Relaxed point defects in Y3IrO6 (R-3)

Each is one defect in a periodic cell, named by the atoms that it adds and removes. Nearby atoms may have rearranged, and its site needn't be the most stable one. Unless it was free, the lattice is the bulk crystal's, which may come from another functional.

One Ir vacancy (Ir7O48Y24, net moment 3 μB), relaxed in r2SCAN:
79
Lattice="0 0 -9.9957 -9.6691 5.5824 16.6595 0 11.1649 -16.6595" pbc="T T T"
O -1.744 11.435 -20.605
O -0.584 7.306 -19.343
Y -2.231 11.482 -18.232
O -1.188 9.603 -17.65
O -4.213 12.228 -17.305
O -1.928 11.415 -15.616
Y -1.404 9.389 -15.063
Y -4.018 11.714 -15.116
O -0.645 7.203 -14.455
O -3.728 9.718 -13.97
Ir 0 5.582 -13.328
O -1.163 9.755 -12.719
O -1.785 5.894 -12.319
O -4.139 12.273 -12.335
O -6.582 14.206 -12.237
Y -3.279 10.213 -11.837
Y -1.548 3.741 -11.541
Y -0.831 7.842 -11.485
Y -6.362 12.128 -11.494
O -3.041 8.127 -10.996
O -1.207 4.19 -9.357
O -5.969 12.568 -9.308
O -4.22 6.665 -9.002
O -8.925 14.956 -8.951
O -3.736 9.747 -8.895
Y -0.822 2.12 -8.402
Ir 0 5.582 -8.33
Y -2.464 7.94 -8.22
Y -5.647 10.603 -8.151
O -1.83 5.889 -7.338
O -6.563 14.309 -7.317
O -0.621 1.654 -6.031
O -3.085 8.039 -6.003
O -5.478 10.103 -5.984
O -8.56 12.617 -5.686
O -3.665 4.153 -5.635
Y -2.343 5.968 -5.168
Y -7.218 14.387 -5.177
Ir 0 0 -4.998
Ir -4.835 8.374 -4.998
Y -2.451 2.36 -4.819
Y -7.326 10.779 -4.827
O -6.004 12.594 -4.36
O -1.109 4.13 -4.31
O -4.191 6.644 -4.011
O -6.584 8.708 -3.993
O -9.048 15.093 -3.965
O -3.106 2.438 -2.679
O -7.839 10.858 -2.658
Y -4.022 6.144 -1.844
Y -7.205 8.808 -1.776
Y -8.847 14.628 -1.594
O -5.933 7 -1.101
O -0.744 1.792 -1.045
O -5.449 10.082 -0.994
O -3.7 4.179 -0.688
O -8.462 12.557 -0.639
Ir -4.835 8.374 0
O -6.628 8.62 1
Y -3.307 4.619 1.498
Y -8.838 8.905 1.489
Y -8.121 13.006 1.545
Y -6.39 6.534 1.841
O -3.088 2.541 2.241
O -5.53 4.474 2.34
O -7.884 10.853 2.324
O -8.506 6.993 2.723
Ir -4.835 2.791 3.332
O -5.941 7.029 3.974
O -9.025 9.545 4.459
Y -5.651 5.034 5.121
Y -8.265 7.358 5.067
O -7.741 5.332 5.62
O -5.456 4.519 7.309
O -8.481 7.144 7.655
Y -7.438 5.265 8.237
Ir -4.835 2.791 8.33
O -9.085 9.441 9.347
O -7.925 5.312 10.609

N in place of one O atom (Ir6NO35Y18, charge +1, atomic moments summing to 1.8 μB), loosely relaxed in r2SCAN:
60
Lattice="4.8345 -8.3737 0 -4.8345 -8.3737 0 0 0 -9.9957" pbc="T T T"
O -1.193 -12.564 -9.344
O 1.836 -11.481 -9.307
O -0.644 -9.42 -9.308
O 3.058 -8.114 -8.964
O -3.715 -6.958 -8.982
O 0.657 -1.651 -8.94
Y 0.84 -7.817 -8.51
Y -2.353 -5.187 -8.51
Y 1.513 -3.725 -8.526
Ir -0.003 -11.166 -8.309
Y -0.846 -14.478 -8.25
Y 3.312 -10.22 -8.161
Y -2.471 -8.763 -8.158
O -1.108 -6.983 -7.697
O 1.778 -5.828 -7.709
O -0.66 -3.914 -7.688
O 0.636 -12.933 -7.318
O -1.856 -10.84 -7.326
O 1.203 -9.728 -7.326
Ir 0.008 -5.581 -6.649
N -0.586 -15.209 -6.033
O 3.681 -9.769 -5.983
O -3.043 -8.67 -5.982
O 0.673 -7.244 -5.6
O -1.751 -5.333 -5.579
O 1.105 -4.187 -5.575
Y 0.883 -13.388 -5.172
Y -2.363 -10.787 -5.178
Y 1.501 -9.321 -5.189
Ir -0.024 -16.676 -5.06
Y -1.494 -7.435 -4.79
Y 2.341 -5.97 -4.785
Y -0.838 -3.342 -4.795
O -1.097 -12.595 -4.405
O 1.772 -11.421 -4.41
O -0.666 -9.512 -4.406
O 3.035 -8.087 -3.988
O -3.658 -6.978 -3.992
O 0.63 -1.686 -4.009
Ir 0.002 -11.174 -3.353
O -1.201 -7.027 -2.651
O 1.836 -5.91 -2.661
O -0.655 -3.821 -2.658
O 0.667 -12.829 -2.296
O -1.769 -10.91 -2.306
O 1.099 -9.768 -2.294
Y 0.838 -2.242 -1.852
Y 2.459 -7.986 -1.817
Y -3.307 -6.521 -1.812
Ir -0.005 -5.581 -1.668
Y -1.524 -13.006 -1.496
Y 2.356 -11.557 -1.464
Y -0.843 -8.936 -1.465
O -0.67 -15.079 -1.044
O 3.724 -9.781 -1.041
O -3.066 -8.639 -1.049
O 0.638 -7.334 -0.667
O -1.836 -5.261 -0.664
O 1.192 -4.142 -0.681
Ir 4.833 -8.373 -0.005

N in place of one O atom (Ir16NO95Y48, charge -1), relaxed in r2SCAN:
160
Lattice="9.6691 5.5824 6.6638 -9.6691 5.5824 6.6638 0 -11.1649 6.6638" pbc="T T T"
O -1.187 -1.453 4.006
O 1.85 -0.308 4.008
N -0.66 1.697 3.988
O 1.106 -4.196 4.368
O -4.193 1.131 4.365
O 3.073 3.035 4.387
Y 2.481 -2.405 4.789
Y -3.307 -0.934 4.78
Y 0.791 3.286 4.758
Ir -0.007 0.012 5.003
Y -0.827 -3.338 5.196
Y 3.308 0.942 5.195
Y -2.46 2.38 5.16
O -3.076 -3.042 5.586
O 4.18 -1.14 5.598
O -1.108 4.2 5.61
O 0.71 -1.852 5.994
O -1.874 0.28 6
O 1.217 1.434 6.01
Ir -0.003 5.584 6.669
O -1.195 -7.011 7.328
O 1.852 -5.881 7.322
O -0.693 -3.812 7.347
O -6.027 1.343 7.331
O 3.652 1.336 7.348
O 6.691 2.484 7.334
O -5.504 4.548 7.335
O 4.169 4.539 7.335
O -2.98 2.479 7.356
O 1.113 -9.769 7.662
O -4.179 -4.44 7.719
O 3.092 -2.538 7.746
O -3.741 -1.396 7.733
O 5.94 -1.396 7.723
O -9.013 3.928 7.701
O 0.651 3.931 7.741
O -1.771 5.84 7.733
O 7.886 5.82 7.656
Y 2.461 -7.987 8.115
Y -3.309 -6.52 8.119
Y 0.843 -2.243 8.123
Y -2.359 0.39 8.129
Y 7.314 0.391 8.121
Y -8.155 1.849 8.118
Y 1.514 1.848 8.132
Y -4.001 6.135 8.122
Y 5.674 6.136 8.112
Ir -0.001 -5.574 8.311
Ir -4.838 2.792 8.32
Ir 4.84 2.789 8.321
Y -0.846 -8.966 8.548
Y 3.315 -4.646 8.52
Y -2.485 -3.176 8.526
Y -5.68 -0.552 8.514
Y 3.994 -0.556 8.524
Y -1.522 3.732 8.51
Y 8.158 3.747 8.524
Y -7.329 5.206 8.524
Y 2.355 5.194 8.514
O -3.122 -8.623 8.853
O 4.17 -6.727 8.916
O -1.104 -1.399 8.937
O -7.909 -0.259 8.908
O 1.765 -0.259 8.938
O -0.66 1.654 8.938
O 9.013 1.653 8.912
O -5.945 6.976 8.912
O 3.724 6.975 8.912
O 0.672 -7.31 9.274
O -1.845 -5.268 9.31
O 1.194 -4.134 9.308
O -4.185 1.036 9.312
O 5.503 1.034 9.308
O -6.697 3.101 9.293
O 2.993 3.101 9.31
O -3.652 4.242 9.308
O 6.031 4.242 9.295
Ir 0 -0.002 9.997
O -6.023 -4.245 10.664
O 3.638 -4.248 10.669
O -2.984 -3.102 10.676
O 6.68 -3.1 10.668
O -5.494 -1.037 10.664
O 4.178 -1.029 10.671
O -1.196 4.132 10.667
O 1.85 5.275 10.668
O -0.663 7.331 10.662
O -3.731 -6.97 11.023
O -9.009 -1.657 11.041
O 7.914 0.254 11.05
O -4.179 6.715 11.05
O 5.925 -6.983 11.052
O 0.655 -1.654 11.065
O -1.764 0.254 11.059
O 1.106 1.399 11.059
O 3.067 8.628 11.052
Y 0.84 8.923 11.447
Y -2.356 -5.207 11.455
Y 7.293 -5.199 11.459
Y -8.149 -3.738 11.454
Y 1.51 -3.743 11.458
Y -3.993 0.551 11.456
Y 5.686 0.559 11.458
Y 2.481 3.182 11.456
Y -3.324 4.638 11.454
Ir 4.829 -2.793 11.648
Ir -0.002 5.58 11.65
Ir -4.836 -2.794 11.651
Y 3.966 -6.154 11.849
Y -5.673 -6.146 11.846
Y -7.314 -0.387 11.843
Y 2.36 -0.391 11.847
Y -0.843 2.237 11.843
Y 3.325 6.527 11.844
Y -2.481 7.984 11.846
Y -1.519 -1.853 11.851
Y 8.156 -1.851 11.859
O -7.907 -5.847 12.226
O 9.012 -3.943 12.206
O -1.106 9.759 12.224
O 1.751 -5.833 12.262
O -0.664 -3.929 12.262
O -5.934 1.39 12.256
O 3.734 1.394 12.25
O -3.072 2.532 12.25
O 4.178 4.449 12.253
O -4.176 -4.552 12.635
O 5.472 -4.554 12.626
O -6.686 -2.479 12.627
O 2.981 -2.484 12.634
O -3.648 -1.345 12.639
O 6.022 -1.341 12.629
O 0.659 3.824 12.636
O -1.854 5.888 12.634
O 1.189 7.029 12.633
Ir -4.831 2.787 13.323
Ir 4.834 2.794 13.318
O -1.196 -1.451 13.999
O 1.847 -0.304 13.995
O -0.664 1.755 13.995
O 1.109 -4.175 14.392
O -4.175 1.131 14.386
O 3.069 3.049 14.381
Y 2.477 -2.403 14.783
Y -3.324 -0.95 14.79
Y 0.84 3.343 14.786
Ir -0.004 -0.001 14.982
Y -0.844 -3.352 15.177
Y 3.319 0.944 15.177
Y -2.478 2.399 15.186
O -3.074 -3.051 15.58
O 4.17 -1.131 15.574
O -1.107 4.181 15.575
O 0.657 -1.756 15.964
O -1.856 0.302 15.968
O 1.191 1.447 15.964
Ir -4.84 -2.798 16.645
Ir 4.824 -2.789 16.636
Ir -0.001 5.578 16.638
Ir -0.004 -0.005 19.95

N in place of one O atom (Ir16NO95Y48, atomic moments summing to 0.9 μB), relaxed in r2SCAN:
160
Lattice="9.6691 5.5824 6.6638 -9.6691 5.5824 6.6638 0 -11.1649 6.6638" pbc="T T T"
Ir 0.001 -5.578 3.331
Ir 4.83 2.784 3.336
O -1.16 -1.416 4.029
O 1.826 -0.289 4.01
N -0.618 1.61 3.99
O 1.104 -4.181 4.391
O -4.186 1.133 4.392
O 3.069 3.031 4.409
Y 2.475 -2.402 4.804
Y -3.327 -0.936 4.806
Y 0.827 3.299 4.787
Ir -0.02 0.04 4.975
Y -0.832 -3.342 5.208
Y 3.333 0.935 5.199
Y -2.49 2.401 5.193
O -3.067 -3.04 5.594
O 4.176 -1.138 5.598
O -1.1 4.173 5.597
O 0.678 -1.771 6
O -1.854 0.3 5.998
O 1.19 1.379 6.014
Ir -4.831 -2.789 6.664
Ir -0.001 5.57 6.664
O -1.19 -7.015 7.331
O 1.853 -5.888 7.345
O -0.666 -3.822 7.349
O 3.643 1.347 7.348
O 6.692 2.486 7.347
O -5.501 4.551 7.346
O -6.028 1.346 7.35
O -2.984 2.48 7.358
O 4.174 4.544 7.352
O 1.118 -9.76 7.677
O -4.175 -4.444 7.727
O 3.081 -2.536 7.736
O -3.733 -1.391 7.733
O 5.94 -1.395 7.728
O -9.013 3.931 7.723
O 0.663 3.913 7.725
O -1.764 5.833 7.731
O 7.896 5.827 7.695
Y 2.472 -7.985 8.13
Y -3.314 -6.527 8.128
Y 0.845 -2.243 8.14
Y -2.361 0.39 8.147
Y 7.316 0.389 8.134
Y -8.153 1.851 8.136
Y -3.995 6.136 8.132
Y 5.676 6.136 8.132
Y 1.522 1.845 8.162
Ir 0.001 -5.58 8.33
Ir -4.838 2.795 8.334
Ir 4.841 2.791 8.334
Y -0.835 -8.941 8.498
Y 3.32 -4.642 8.533
Y -2.479 -3.179 8.533
Y -5.678 -0.553 8.531
Y 3.996 -0.557 8.531
Y -1.515 3.732 8.527
Y 8.157 3.739 8.523
Y -7.321 5.205 8.521
Y 2.356 5.192 8.531
O -3.081 -8.632 8.915
O 4.172 -6.726 8.937
O -1.101 -1.399 8.936
O -7.908 -0.255 8.928
O 1.766 -0.261 8.941
O -0.656 1.651 8.937
O 9.008 1.665 8.94
O -5.942 6.973 8.931
O 3.728 6.974 8.926
O 0.652 -7.334 9.309
O -1.849 -5.275 9.314
O 1.194 -4.137 9.319
O -4.179 1.039 9.322
O 5.499 1.034 9.314
O -6.691 3.113 9.315
O 2.993 3.099 9.324
O -3.643 4.242 9.316
O 6.041 4.236 9.322
Ir 0.002 -0.004 10.001
O -6.025 -4.241 10.679
O 3.639 -4.249 10.683
O -2.981 -3.103 10.682
O 6.681 -3.104 10.678
O -5.492 -1.036 10.679
O 4.178 -1.033 10.679
O -1.189 4.128 10.678
O 1.85 5.273 10.681
O -0.661 7.332 10.675
O -3.734 -6.975 11.052
O 5.931 -6.984 11.068
O -9.008 -1.651 11.057
O 0.657 -1.658 11.067
O -1.763 0.252 11.059
O 7.913 0.263 11.064
O 1.108 1.4 11.056
O -4.174 6.712 11.061
O 3.071 8.627 11.06
Y -2.355 -5.203 11.463
Y 7.302 -5.199 11.471
Y -8.151 -3.735 11.472
Y 1.512 -3.745 11.468
Y -3.993 0.552 11.47
Y 5.68 0.558 11.465
Y 2.481 3.181 11.474
Y -3.315 4.633 11.464
Y 0.84 8.923 11.457
Ir -4.833 -2.793 11.663
Ir 4.831 -2.795 11.661
Ir -0.001 5.578 11.663
Y -5.676 -6.14 11.857
Y 3.98 -6.149 11.864
Y -1.516 -1.853 11.863
Y 8.153 -1.846 11.852
Y -7.311 -0.386 11.859
Y 2.359 -0.391 11.86
Y -0.84 2.23 11.86
Y 3.314 6.528 11.865
Y -2.477 7.981 11.857
O 1.747 -5.859 12.25
O -7.909 -5.847 12.252
O -0.66 -3.937 12.268
O 9.007 -3.933 12.251
O -5.938 1.397 12.262
O 3.735 1.395 12.264
O -3.07 2.531 12.263
O 4.177 4.451 12.269
O -1.104 9.757 12.259
O -4.173 -4.552 12.645
O 5.482 -4.552 12.646
O -6.681 -2.477 12.645
O 2.98 -2.488 12.644
O -3.643 -1.344 12.65
O 6.025 -1.343 12.641
O 0.659 3.823 12.65
O -1.851 5.887 12.647
O 1.186 7.031 12.649
Ir -4.832 2.79 13.327
O -1.194 -1.454 14.013
O 1.85 -0.308 14.01
O -0.659 1.754 14.011
O 1.103 -4.193 14.391
O -4.176 1.135 14.391
O 3.076 3.048 14.393
Y 2.476 -2.406 14.792
Y -3.321 -0.948 14.8
Y 0.842 3.342 14.802
Ir -0.001 -0.004 14.996
Y -0.844 -3.354 15.188
Y 3.319 0.941 15.193
Y -2.477 2.398 15.194
O -3.077 -3.05 15.596
O 4.176 -1.14 15.59
O -1.103 4.185 15.598
O 0.658 -1.764 15.973
O -1.854 0.302 15.982
O 1.192 1.446 15.981
Ir 4.832 -2.794 16.654
Ir -0.001 -0.004 19.974

Zn in place of one Ir atom (Ir5O36Y18Zn, charge -1), relaxed in r2SCAN:
60
Lattice="4.8345 -8.3737 0 -4.8345 -8.3737 0 0 0 -9.9957" pbc="T T T"
O -1.191 -12.612 -9.321
O 1.848 -11.47 -9.321
O -0.659 -9.41 -9.321
O 3.076 -8.118 -8.923
O -3.736 -6.979 -8.924
O 0.656 -1.649 -8.924
Y 0.845 -7.818 -8.526
Y -2.364 -5.196 -8.526
Y 1.512 -3.73 -8.527
Ir -0.002 -11.163 -8.338
Y -0.845 -14.5 -8.123
Y 3.309 -10.227 -8.121
Y -2.468 -8.766 -8.121
O -1.1 -6.971 -7.763
O 1.75 -5.838 -7.765
O -0.656 -3.935 -7.763
O 0.672 -12.908 -7.353
O -1.851 -10.874 -7.353
O 1.171 -9.708 -7.351
Ir -0.002 -5.581 -6.686
O -0.688 -14.937 -6.008
O 3.61 -9.869 -6.007
O -2.929 -8.683 -6.007
O 0.652 -7.235 -5.621
O -1.761 -5.321 -5.621
O 1.104 -4.188 -5.622
Y 0.824 -13.414 -5.192
Y -2.364 -10.753 -5.191
Y 1.533 -9.324 -5.19
Zn 4.83 -8.376 -4.997
Y -1.538 -7.422 -4.805
Y 2.361 -5.991 -4.804
Y -0.83 -3.331 -4.804
O -1.108 -12.557 -4.372
O 1.757 -11.425 -4.375
O -0.656 -9.51 -4.373
O 2.925 -8.063 -3.989
O -3.612 -6.874 -3.988
O 0.684 -1.81 -3.987
Ir -0.002 -11.164 -3.308
O -1.174 -7.037 -2.644
O 1.848 -5.871 -2.642
O -0.675 -3.837 -2.643
O 0.653 -12.81 -2.231
O -1.754 -10.907 -2.23
O 1.097 -9.773 -2.233
Y 2.465 -7.979 -1.874
Y -3.313 -6.519 -1.874
Y 0.841 -2.244 -1.872
Ir -0.002 -5.581 -1.657
Y -1.515 -13.016 -1.468
Y 2.361 -11.548 -1.469
Y -0.849 -8.926 -1.47
O -0.659 -15.096 -1.07
O 3.733 -9.765 -1.071
O -3.079 -8.628 -1.072
O 0.656 -7.335 -0.674
O -1.851 -5.274 -0.674
O 1.188 -4.133 -0.674
Ir 4.833 -8.372 0.001

Zn in place of one Ir atom (Ir5O36Y18Zn, charge +1), loosely relaxed in r2SCAN:
60
Lattice="4.8345 -8.3737 0 -4.8345 -8.3737 0 0 0 -9.9957" pbc="T T T"
O -1.205 -12.559 -9.365
O 1.828 -11.495 -9.29
O -0.635 -9.453 -9.24
O 2.984 -8.116 -9.143
O -3.702 -6.983 -8.992
O 0.682 -1.643 -8.971
Y 0.837 -7.847 -8.46
Y -2.357 -5.189 -8.472
Y 1.502 -3.732 -8.537
Y -0.878 -14.527 -8.362
Ir -0.006 -11.208 -8.266
Y 3.315 -10.167 -8.276
Y -2.474 -8.768 -8.064
O 1.753 -5.827 -7.779
O -1.1 -6.953 -7.721
O -0.683 -3.81 -7.586
O 0.564 -13.064 -7.285
O -1.872 -10.903 -7.326
O 1.261 -9.819 -7.272
Ir 0.019 -5.555 -6.665
O 3.586 -8.722 -6.405
O 3.918 -7.217 -6.297
O -2.897 -8.713 -5.936
O 0.671 -7.214 -5.622
O -1.724 -5.337 -5.581
O 1.154 -4.25 -5.53
Y -2.323 -10.788 -5.18
Y 0.964 -13.28 -5.138
Y 1.524 -9.234 -5.142
Y -1.515 -7.439 -4.779
Zn -4.673 -8.378 -4.721
Y 2.407 -6.044 -4.742
Y -0.754 -3.477 -4.685
O -1.057 -12.637 -4.4
O 1.884 -11.363 -4.381
O -0.606 -9.51 -4.414
O -3.656 -6.801 -4.01
O 0.595 -1.835 -4.032
O 2.978 -8.081 -3.893
Ir 0.041 -11.163 -3.36
O -1.196 -7.062 -2.617
O 1.827 -5.904 -2.634
O -0.657 -3.883 -2.612
O 0.684 -12.798 -2.263
O -1.741 -10.91 -2.342
O 1.072 -9.786 -2.226
Y 0.851 -2.259 -1.859
Y 2.442 -7.98 -1.762
Y -3.288 -6.502 -1.829
Ir -0.007 -5.61 -1.623
Y -1.51 -13.002 -1.515
Y 2.356 -11.558 -1.436
Y -0.851 -8.943 -1.404
O -3.079 -8.649 -1.093
O -0.651 -15.051 -1.025
O 3.74 -9.826 -1.019
O 1.195 -4.139 -0.693
O 0.599 -7.353 -0.615
O -1.837 -5.263 -0.624
Ir -4.824 -8.38 -0.037

Cu in place of one Ir atom (CuIr5O36Y18, charge -2), loosely relaxed in r2SCAN:
60
Lattice="4.8345 -8.3737 0 -4.8345 -8.3737 0 0 0 -9.9957" pbc="T T T"
Cu 4.795 -8.39 -9.96
O -1.185 -12.635 -9.32
O 1.873 -11.455 -9.33
O -0.681 -9.407 -9.318
O 2.985 -8.12 -8.853
O -3.686 -6.919 -8.869
O 0.686 -1.726 -8.816
Y 0.832 -7.845 -8.493
Y -2.372 -5.178 -8.515
Y 1.536 -3.732 -8.497
Ir 0.005 -11.167 -8.331
Y -0.826 -14.58 -8.193
Y 3.363 -10.181 -8.165
Y -2.545 -8.744 -8.181
O -1.109 -6.968 -7.692
O 1.753 -5.849 -7.695
O -0.655 -3.941 -7.688
O 0.65 -12.898 -7.322
O -1.81 -10.865 -7.316
O 1.173 -9.75 -7.304
Ir 0.001 -5.588 -6.634
O -0.649 -14.997 -5.996
O 3.644 -9.819 -5.981
O -2.984 -8.682 -5.987
O 0.666 -7.258 -5.593
O -1.771 -5.326 -5.58
O 1.122 -4.178 -5.595
Y 0.84 -13.412 -5.187
Y -2.353 -10.769 -5.185
Y 1.528 -9.323 -5.166
Ir -4.831 -8.374 -4.996
Y -1.52 -7.428 -4.804
Y 2.362 -5.989 -4.815
Y -0.828 -3.348 -4.812
O -1.107 -12.58 -4.41
O 1.79 -11.433 -4.393
O -0.66 -9.499 -4.413
O 2.995 -8.06 -4.005
O -3.644 -6.93 -4.001
O 0.659 -1.754 -4.014
Ir 0.004 -11.165 -3.363
O -1.166 -7.006 -2.673
O 1.82 -5.882 -2.68
O -0.634 -3.859 -2.681
O 0.644 -12.808 -2.293
O -1.752 -10.903 -2.32
O 1.106 -9.779 -2.307
Y 2.536 -8.002 -1.813
Y -3.376 -6.578 -1.8
Y 0.834 -2.166 -1.825
Ir 0.004 -5.582 -1.662
Y -1.538 -13.01 -1.489
Y 2.378 -11.575 -1.504
Y -0.827 -8.912 -1.491
O 3.698 -9.825 -1.179
O -2.986 -8.641 -1.161
O -0.7 -15.017 -1.149
O 0.677 -7.343 -0.665
O -1.864 -5.292 -0.678
O 1.184 -4.104 -0.668

Cu in place of one Ir atom (CuIr5O36Y18, charge -4), loosely relaxed in r2SCAN:
60
Lattice="4.8345 -8.3737 0 -4.8345 -8.3737 0 0 0 -9.9957" pbc="T T T"
O -1.199 -12.633 -9.347
O -0.808 -9.432 -9.298
O 1.867 -11.54 -9.249
O 2.97 -8.097 -8.948
O -3.714 -6.964 -8.766
O 0.688 -1.733 -8.77
Y 0.791 -7.901 -8.608
Y -2.394 -5.204 -8.472
Y 1.531 -3.744 -8.519
Ir -0.021 -11.185 -8.336
Y -0.863 -14.6 -8.209
Y 3.357 -10.163 -8.249
Y -2.554 -8.773 -8.098
O 1.71 -5.884 -7.772
O -1.116 -7.015 -7.731
O -0.659 -3.944 -7.729
O 1.172 -9.765 -7.364
O 0.597 -12.919 -7.315
O -1.825 -10.908 -7.289
Ir -0.026 -5.615 -6.689
O 3.651 -9.809 -6.055
O -0.713 -15.111 -6.032
O -3.015 -8.711 -5.951
O 0.603 -7.296 -5.664
O -1.81 -5.34 -5.643
O 1.077 -4.232 -5.623
Y 1.498 -9.358 -5.235
Y 0.733 -13.377 -5.139
Y -2.257 -10.898 -5.121
Ir -0.023 -0.046 -4.993
Y -0.837 -3.349 -4.87
Y -1.558 -7.425 -4.827
Y 2.3 -6.109 -4.784
O -1.284 -12.825 -4.56
O 1.828 -11.427 -4.525
O -0.668 -9.411 -4.411
O 0.701 -1.809 -4.081
O -3.677 -6.934 -4.017
O 2.926 -8.172 -3.924
Ir 0.128 -11.042 -3.424
O -1.131 -6.957 -2.713
O -0.697 -3.766 -2.73
O 1.836 -5.873 -2.625
O 0.726 -12.777 -2.431
O -1.699 -10.882 -2.412
Y -3.309 -6.521 -1.856
Y 0.868 -2.17 -1.917
Ir -0.018 -5.487 -1.687
Y -1.47 -12.961 -1.568
Y 2.587 -7.96 -1.602
Y -0.747 -8.942 -1.534
Y 2.314 -11.442 -1.448
O -2.961 -8.614 -1.27
O -0.599 -14.918 -1.106
O 3.849 -9.802 -1.142
O 1.259 -9.568 -1.11
O -1.877 -5.244 -0.659
O 1.222 -4.05 -0.709
O 0.591 -7.132 -0.64
Cu -4.606 -8.407 -0.033

Cu in place of one Ir atom (CuIr5O36Y18, charge -1, atomic moments summing to 1 μB), loosely relaxed in r2SCAN:
60
Lattice="4.8345 -8.3737 0 -4.8345 -8.3737 0 0 0 -9.9957" pbc="T T T"
O -1.186 -12.641 -9.316
O 1.857 -11.473 -9.322
O -0.637 -9.432 -9.33
O 3.069 -8.113 -8.936
O -3.749 -6.978 -8.915
O 0.653 -1.638 -8.901
Y 0.847 -7.822 -8.516
Y -2.379 -5.186 -8.522
Y 1.5 -3.735 -8.536
Ir 0.002 -11.185 -8.339
Y -2.441 -8.767 -8.151
Y -0.851 -14.519 -8.092
Y 3.314 -10.216 -8.122
O -1.088 -6.934 -7.832
O 1.755 -5.836 -7.758
O -0.67 -3.907 -7.731
O -1.851 -10.915 -7.377
O 1.172 -9.731 -7.358
O 0.647 -12.927 -7.323
Ir -0.006 -5.574 -6.696
O -0.683 -15.013 -5.955
O 3.614 -9.807 -5.993
O -2.75 -8.699 -6.048
O 0.649 -7.248 -5.679
O -1.768 -5.32 -5.63
O 1.096 -4.192 -5.601
Y 0.826 -13.441 -5.164
Y -2.338 -10.745 -5.217
Y 1.504 -9.334 -5.19
Cu -0.001 -0.006 -5.005
Y -1.51 -7.42 -4.804
Y 2.336 -6.009 -4.777
Y -0.831 -3.311 -4.831
O -1.1 -12.562 -4.392
O 1.765 -11.433 -4.362
O -0.652 -9.506 -4.317
O -3.613 -6.939 -4.002
O 0.679 -1.744 -4.041
O 2.739 -8.052 -3.944
Ir 0.002 -11.179 -3.296
O -0.65 -3.83 -2.672
O -1.173 -7.023 -2.635
O 1.844 -5.837 -2.616
O 0.665 -12.844 -2.259
O -1.76 -10.917 -2.238
O 1.082 -9.819 -2.159
Y -3.318 -6.537 -1.875
Y 0.846 -2.234 -1.905
Y 2.436 -7.985 -1.841
Ir -0.005 -5.568 -1.655
Y -1.504 -13.018 -1.459
Y 2.376 -11.565 -1.474
Y -0.852 -8.932 -1.475
O -0.656 -15.114 -1.096
O 3.745 -9.774 -1.082
O -3.074 -8.64 -1.062
O 0.632 -7.318 -0.664
O -1.858 -5.281 -0.675
O 1.179 -4.111 -0.679
Ir -0.002 -0.003 -0.001

Cu in place of one Ir atom (CuIr5O36Y18, atomic moments summing to 2 μB), relaxed in r2SCAN:
60
Lattice="4.8345 -8.3737 0 -4.8345 -8.3737 0 0 0 -9.9957" pbc="T T T"
Ir 4.826 -8.383 -9.99
O -1.172 -12.617 -9.319
O 1.787 -11.498 -9.324
O -0.652 -9.442 -9.325
O 3.063 -8.136 -8.921
O -3.735 -6.98 -8.937
O 0.663 -1.656 -8.917
Y 0.843 -7.822 -8.51
Y -2.377 -5.207 -8.493
Y 1.517 -3.731 -8.511
Ir -0.017 -11.187 -8.339
Y -0.843 -14.546 -8.101
Y 3.302 -10.25 -8.136
Y -2.469 -8.761 -8.12
O -1.099 -6.972 -7.772
O -0.651 -3.948 -7.786
O 1.78 -5.843 -7.735
O 1.112 -9.756 -7.36
O 0.624 -12.914 -7.33
O -1.8 -10.883 -7.34
Ir 0.004 -5.585 -6.695
O -0.628 -15.051 -5.965
O 3.531 -9.933 -6.038
O -2.901 -8.694 -6.008
O -1.77 -5.321 -5.661
O 0.655 -7.251 -5.642
O 1.105 -4.181 -5.628
Y 0.836 -13.43 -5.152
Y -2.384 -10.743 -5.168
Y 1.52 -9.346 -5.184
Cu 4.826 -8.376 -4.985
Y -1.534 -7.418 -4.802
Y 2.366 -6.021 -4.815
Y -0.85 -3.335 -4.831
O -1.121 -12.583 -4.358
O 1.755 -11.442 -4.323
O -0.671 -9.514 -4.342
O 2.891 -8.073 -3.977
O 0.61 -1.711 -4.015
O -3.55 -6.839 -3.949
Ir -0.02 -11.18 -3.29
O -0.64 -3.854 -2.651
O -1.133 -7.011 -2.625
O 1.787 -5.883 -2.645
O 0.636 -12.819 -2.203
O -1.795 -10.922 -2.249
O 1.083 -9.794 -2.21
Y 2.452 -8.004 -1.864
Y -3.318 -6.516 -1.851
Y 0.828 -2.222 -1.879
Ir 0 -5.579 -1.645
Y -1.532 -13.034 -1.474
Y 2.36 -11.561 -1.491
Y -0.86 -8.943 -1.475
O -0.68 -15.11 -1.069
O -3.081 -8.63 -1.064
O 3.717 -9.788 -1.046
O 0.634 -7.321 -0.66
O -1.806 -5.271 -0.658
O 1.161 -4.148 -0.664
